RbZr2PCl6 (P4/mmm)

The formula and the starting structure were drawn at random, so another structure may well be more stable.

How was it computed?
PBEsol: plane-wave DFT (GPAW), gave the structure
PET-OMat-S: machine-learned potential, relaxed for itself

Computing times, on virtual CPUs of a shared server
Method | k-points | One run
PBEsol (GPAW) | 7×7×4 | 1.9 min on 4 CPUs
r2SCAN+rVV10 (VASP) | 7×7×4 | not given
PET-OMat-S | n/a | under 1 s on 1 CPU
One run is the wall time to compute the 10-atom cell from scratch, at fixed geometry with those k-points, plus any analysis of its bands, orbitals and charges, which differs between methods.

The density of states is a broadened average over interpolated bands, and can be 20% or more from the value at the Fermi level itself. The formation energy's elemental references include orthorhombic P.

What does the calculation predict?
Property | PBEsol | PET-OMat-S
Formation energy (eV/atom) | −1.079 | −1.239
Volume per atom (Å³) | 24.75 | 27.22
Density of states at E_F (states/eV per atom) | 1.22 | n/a

It has no band gap in PBEsol, and the states at the Fermi level are mainly P p and Zr d.

What is known of its stability?
At 0 K, PET-OMat-S finds it unstable, with imaginary vibration at the zone centre (down to 58i cm⁻¹).

Where are the atoms?
The crystal is tetragonal (P4/mmm). Its primitive cell in extended XYZ format, in Å:
10
Lattice="4.9603 0 0 0 4.9603 0 0 0 10.0587" pbc="T T T"
P 2.48 2.48 0
Cl 2.48 0 7.377
Cl 0 0 0
Cl 0 2.48 7.377
Cl 2.48 0 2.681
Cl 0 0 5.029
Cl 0 2.48 2.681
Rb 2.48 2.48 5.029
Zr 0 0 7.649
Zr 0 0 2.41